Relaxed structures from a DFT study of the gas-phase protolysis RhH(CO)4 + HCOOH → Rh(HCOO)(CO)4 + H2

They can include metastable forms and fragments. Learned potentials proposed many of the starting structures.

A free molecule (5 C, 1 H, 6 O and 1 Rh atoms, singlet), relaxed in ωB97X-D3(BJ):
13
pbc="F F F"
Rh 0.129 0.529 -0.333
C -1.87 0.289 -0.019
O -2.977 0.15 0.16
C 0.821 -1.146 -1.263
O 1.202 -2.08 -1.772
C 1.246 1.969 0.421
O 1.893 2.773 0.892
C -0.123 1.462 -1.952
O -0.275 2.023 -2.928
O 0.491 -0.36 1.471
C -0.034 -1.528 1.692
H 0.231 -1.911 2.703
O -0.734 -2.171 0.929
